Relaxed structures: Im-3m Li(100) on P-62m Pt2Ge(10-11)

4 cells of Li(100) on 1 of Pt2Ge(10-11), with [010] along [1-210]; the film is strained by −2.0% and −3.4% in the plane and +5.4% along its normal. The learned potential PET-MAD placed the film on the substrate, for up to three pairs of terminations. DFT then relaxed up to 6 Å on each side of the interface, with the rest of the substrate held and the rest of the film rigid, and the same atoms of each slab alone.

The interface (Ge12Li28Pt24), relaxed in r2SCAN+rVV10:
64
Lattice="6.7115 0 0 3.3558 6.8097 0 0 0 36" pbc="T T F"
Pt 7.597 5.564 6.522
Ge 6.63 3.292 6.872
Pt 2.429 3.245 6.966
Ge 3.248 5.555 6.99
Ge 3.225 0.863 7.176
Pt 0.747 1.008 7.549
Pt 5.387 5.203 8.025
Pt 4.765 2.471 8.346
Pt 8.608 6.545 8.889
Pt 7.691 3.729 9.272
Pt 2.512 1.166 9.763
Ge 6.715 1.336 10.071
Ge 3.304 3.4 10.277
Ge 6.682 5.65 10.388
Pt 4.15 5.716 10.459
Pt 5.613 3.256 11.123
Pt 4.628 0.617 11.565
Pt 8.605 4.622 11.931
Pt 1.272 1.817 12.297
Pt 5.784 6.029 12.858
Ge 3.34 6.276 12.969
Ge 3.393 1.361 13.541
Ge 6.721 3.704 13.486
Pt 4.221 3.756 13.549
Pt 5.738 1.359 14.186
Pt 7.969 5.538 14.64
Pt 1.907 2.697 14.893
Pt 4.544 6.75 15.37
Ge 3.402 4.576 15.838
Ge 6.763 1.985 16.448
Pt 6.019 4.497 16.471
Pt 4.3 2.314 16.624
Ge 3.201 0.108 16.739
Pt 8.93 6.479 17.143
Pt 1.822 3.581 17.583
Pt 1.28 0.817 18.319
Li 4.115 4.897 18.316
Li 6.134 2.698 18.696
Li 7.038 5.353 18.756
Li 3.611 1.642 18.912
Li 9.292 6.678 19.729
Li 1.789 3.123 20.102
Li 1.898 0.008 20.591
Li 4.965 3.752 20.939
Li 6.78 1.703 22.109
Li 7.078 5.165 22.188
Li 3.616 1.617 22.269
Li 3.341 5.232 22.418
Li 1.842 0.019 24.117
Li 5.198 0.019 24.117
Li 1.842 3.424 24.117
Li 5.198 3.424 24.117
Li 3.52 1.726 25.895
Li 6.875 1.726 25.895
Li 3.52 5.13 25.895
Li 6.875 5.13 25.895
Li 1.842 0.03 27.69
Li 5.198 0.03 27.69
Li 1.843 3.434 27.69
Li 5.198 3.434 27.69
Li 3.52 1.734 29.622
Li 6.876 1.734 29.622
Li 3.52 5.139 29.622
Li 6.876 5.139 29.622

The strained slab of Im-3m Li(100) alone (Li28), relaxed in r2SCAN+rVV10:
28
Lattice="6.7115 0 0 3.3558 6.8097 0 0 0 25.6" pbc="T T F"
Li 3.546 1.694 7.296
Li 6.901 1.694 7.296
Li 3.546 5.099 7.296
Li 6.901 5.099 7.296
Li 1.868 3.394 9.228
Li 5.224 3.394 9.228
Li 5.224 6.799 9.228
Li 8.58 6.799 9.228
Li 3.546 1.686 11.024
Li 6.902 1.686 11.024
Li 3.546 5.091 11.024
Li 6.902 5.091 11.024
Li 1.868 3.384 12.799
Li 5.224 3.384 12.799
Li 5.224 6.789 12.799
Li 8.58 6.789 12.799
Li 3.546 1.686 14.577
Li 6.901 1.686 14.577
Li 3.546 5.091 14.577
Li 6.901 5.091 14.577
Li 1.869 3.395 16.372
Li 5.224 3.395 16.372
Li 5.224 6.8 16.372
Li 8.58 6.8 16.372
Li 3.546 1.695 18.304
Li 6.902 1.695 18.304
Li 3.546 5.1 18.304
Li 6.902 5.1 18.304

The interface (Ge12Li28Pt24), relaxed in r2SCAN+rVV10:
64
Lattice="6.7115 0 0 3.3558 6.8097 0 0 0 35.84" pbc="T T F"
Ge 6.239 5.266 6.747
Pt 8.054 3.559 6.945
Pt 8.348 6.446 6.944
Ge 6.707 1.333 7.23
Pt 3.938 5.261 7.427
Pt 2.356 0.774 7.495
Ge 3.297 2.989 8.338
Pt 5.755 3.402 8.384
Pt 4.496 0.957 9.231
Pt 8.532 4.87 9.346
Pt 0.898 1.692 9.599
Pt 5.776 6.017 9.957
Ge 3.41 6.248 10.531
Pt 4.102 3.661 10.715
Ge 6.699 3.756 10.783
Ge 3.317 0.996 11.447
Pt 5.769 1.464 11.629
Pt 7.984 5.578 12.001
Pt 1.894 2.773 12.367
Pt 4.688 6.803 12.807
Pt 5.792 4.169 13.242
Ge 3.4 4.484 13.161
Ge 6.738 1.791 13.948
Pt 4.124 1.864 13.943
Ge 6.708 6.209 14.402
Pt 9.182 6.245 14.556
Pt 8.02 3.68 14.995
Pt 2.117 1.076 15.873
Pt 4.963 5.08 15.976
Pt 5.706 2.246 16.206
Ge 3.395 3.2 16.214
Ge 0.036 0.047 16.994
Pt 7.667 6.531 17.008
Ge 7.257 4.149 17.238
Li 5.402 6.18 18.219
Li 3.162 1.667 18.331
Pt 3.056 4.701 18.345
Li 5.152 3.331 18.407
Pt 7.371 1.995 18.503
Li 5.53 0.445 19.247
Li 7.455 5.235 19.511
Li 2.014 3.233 20.213
Li 1.302 0.291 20.391
Li 4.433 4.274 20.5
Li 6.461 2.307 21.221
Li 3.558 1.512 21.62
Li 9.385 5.617 21.786
Li 6.424 5.398 22.136
Li 1.41 0.279 23.657
Li 4.765 0.279 23.657
Li 4.765 3.684 23.657
Li 8.121 3.684 23.657
Li 3.087 1.985 25.435
Li 6.443 1.985 25.435
Li 3.087 5.39 25.435
Li 6.443 5.39 25.435
Li 1.41 0.289 27.23
Li 4.766 0.289 27.23
Li 4.766 3.694 27.23
Li 8.121 3.694 27.23
Li 3.087 1.994 29.162
Li 6.443 1.994 29.162
Li 3.087 5.399 29.162
Li 6.443 5.399 29.162
